Relaxed structures: In0.25Ga0.75As0.125Sb0.875/Al0.875Ga0.125Sb on GaSb(001)

Each layer is strained to the substrate's lattice, and an alloy is one quasirandom cell.

A superlattice of the two layers (Al21As3Ga21In6Sb45), relaxed in r2SCAN:
96
Lattice="8.6394 0 0 0 8.6394 0 0 0 37.2386" pbc="T T T"
In 0.006 4.326 0.773
Ga 4.32 4.296 0.799
In 8.627 8.632 0.792
Ga 4.328 0.029 0.873
Sb 2.243 4.3 2.411
Sb 6.403 4.31 2.402
Sb 2.213 0.021 2.457
Sb 6.425 0.011 2.495
Ga 2.202 6.46 3.915
Ga 2.11 2.183 3.996
Ga 6.547 2.209 3.996
Ga 6.436 6.435 3.958
As 0.006 2.269 5.373
Sb 0.019 6.372 5.398
Sb 4.33 2.172 5.475
Sb 4.298 6.448 5.518
In 8.615 0.103 6.894
Ga 4.334 0.011 6.962
Ga 0.064 4.21 6.958
Ga 4.232 4.281 7.047
As 2.151 4.204 8.401
Sb 2.244 0.093 8.5
Sb 6.465 4.298 8.496
Sb 6.384 0.005 8.583
Ga 2.218 2.276 9.969
In 2.2 6.35 9.965
Ga 6.423 2.182 10.072
Ga 6.413 6.447 10.063
Sb 0.027 2.187 11.436
Sb 8.561 6.463 11.529
Sb 4.297 2.211 11.652
Sb 4.37 6.447 11.758
In 0.016 0.032 13.179
Ga 4.314 0.053 13.222
In 8.619 4.297 13.223
Ga 4.335 4.283 13.299
Sb 6.416 0.049 14.836
Sb 2.233 0.03 14.853
Sb 2.217 4.306 14.868
Sb 6.419 4.286 14.903
Ga 2.193 6.489 16.341
Ga 6.45 6.502 16.329
Ga 2.097 2.167 16.43
Ga 6.547 2.153 16.454
As 0.007 2.154 17.845
Sb -0.001 6.492 17.824
Sb 4.316 2.164 17.918
Sb 4.324 6.484 17.903
Al 0.005 0.107 19.287
Al 0.002 4.216 19.272
Al 4.318 0.006 19.442
Ga 4.322 4.321 19.424
Sb 2.12 0.021 20.917
Sb 6.522 0.022 20.909
Sb 2.129 4.305 20.896
Sb 6.515 4.304 20.894
Al 2.131 6.477 22.438
Al 6.514 6.478 22.434
Al 2.156 2.168 22.48
Al 6.489 2.166 22.474
Sb 4.326 2.161 24.019
Sb 8.638 2.164 24.034
Sb 0.002 6.479 24.023
Sb 4.324 6.479 23.965
Al 0 4.325 25.574
Al 4.326 4.335 25.554
Al 0 8.636 25.574
Al 4.326 8.625 25.554
Sb 2.164 4.322 27.109
Sb 6.481 4.329 27.119
Sb 2.166 8.636 27.114
Sb 6.48 8.628 27.124
Al 2.158 2.163 28.662
Al 6.487 2.163 28.667
Al 2.156 6.475 28.663
Ga 6.487 6.474 28.67
Sb 0.004 2.162 30.234
Sb 4.322 2.167 30.2
Sb 4.327 6.472 30.194
Sb 8.636 6.476 30.224
Ga 4.323 4.322 31.731
Al 4.326 8.638 31.73
Al 0.001 4.324 31.795
Al 0 8.634 31.785
Sb 2.205 4.325 33.313
Sb 6.439 4.323 33.312
Sb 2.194 8.632 33.304
Sb 6.452 8.635 33.309
Al 2.213 2.152 34.856
Al 6.432 2.156 34.855
Al 2.229 6.486 34.873
Al 6.417 6.483 34.872
Sb 0.001 2.156 36.293
Sb 0.003 6.483 36.284
Sb 4.325 2.143 36.493
Sb 4.324 6.499 36.543
